Relaxed structures: In0.375Ga0.625As0.75P0.25/In0.375Al0.3125Ga0.3125P on GaAs(001)

Each layer is strained to the substrate's lattice, and an alloy is one quasirandom cell.

A superlattice of the two layers (Al8As19Ga20In20P29), relaxed in r2SCAN:
96
Lattice="7.9917 0 0 0 7.9917 0 0 0 34.3039" pbc="T T T"
Ga 0.022 4.017 0.686
Ga 3.977 4.012 0.723
In 0.064 7.971 0.72
In 3.932 7.963 0.72
As 6.002 4.023 2.081
As 1.993 3.939 2.157
As 5.993 7.964 2.232
P 2 0.077 2.318
Ga 1.999 1.995 3.665
In 5.988 2.031 3.745
In 2.001 6.003 3.739
In 5.987 5.957 3.803
As 0.124 1.995 5.22
As 3.867 1.997 5.241
As 0.021 6.003 5.38
As 3.971 6.002 5.404
Ga 0.073 0.046 6.711
Ga 3.91 0.047 6.747
Ga 0.046 3.954 6.658
Ga 3.946 3.953 6.692
As 6.006 0.105 8.043
As 6.008 3.891 7.998
P 1.971 0.007 8.149
As 1.979 3.992 8.115
Ga 1.949 1.979 9.482
Ga 6.05 2.018 9.52
Ga 1.949 6.013 9.494
In 6.036 5.974 9.538
As 3.984 2.052 10.833
P 0.021 2.066 10.853
P 0.126 5.921 10.974
As 3.87 5.939 10.967
Ga 3.945 3.945 12.336
Ga 0.06 3.95 12.289
In 0.082 0.042 12.377
In 3.921 0.052 12.465
As 5.998 3.968 13.638
As 2.002 3.864 13.808
As 6.023 0.01 13.913
P 1.973 0.129 14.039
In 2.008 5.974 15.332
Ga 2.006 2.01 15.427
In 5.983 2.074 15.424
In 5.979 5.903 15.361
As 0.095 2.123 16.924
As 0.007 5.87 16.929
As 3.902 2.009 16.984
As 3.985 5.983 16.988
Al 0.027 4.016 18.436
Al 3.973 4.013 18.386
In 0.002 7.982 18.386
Ga 3.979 7.973 18.392
P 2.024 4.082 19.728
P 5.972 4.066 19.678
P 2.091 7.906 19.808
P 5.889 7.921 19.786
Ga 2.041 5.969 21.148
Al 5.96 5.962 21.109
In 2.04 2.024 21.2
In 5.952 2.031 21.195
P 7.986 5.898 22.386
P 4.007 5.978 22.507
P 0 2.097 22.656
P 3.996 1.998 22.768
Al 0.001 4.076 23.911
Ga 3.997 4.062 23.93
Ga 3.997 7.914 23.939
In 7.989 7.913 23.922
P 2.009 4.113 25.225
P 5.987 4.116 25.223
P 2.094 7.886 25.327
P 5.896 7.889 25.331
In 2.04 2.032 26.69
In 5.955 2.035 26.687
Ga 2.043 5.969 26.678
Al 5.962 5.971 26.675
P 0.003 5.906 27.914
P 4.004 5.972 28.044
P 0 2.084 28.16
P 3.999 1.99 28.284
Al 7.988 4.074 29.403
Al 4.003 4.055 29.451
Ga 3.997 7.903 29.473
In 7.987 7.909 29.459
P 1.99 4.126 30.698
P 6.006 4.135 30.73
P 2.092 7.871 30.868
P 5.896 7.866 30.885
In 2.016 2.061 32.153
In 5.98 2.052 32.176
Ga 2.016 5.932 32.208
Al 5.978 5.943 32.251
P 0.026 5.904 33.536
P 3.972 5.876 33.567
P 0.012 2.09 33.656
P 3.987 2.104 33.688
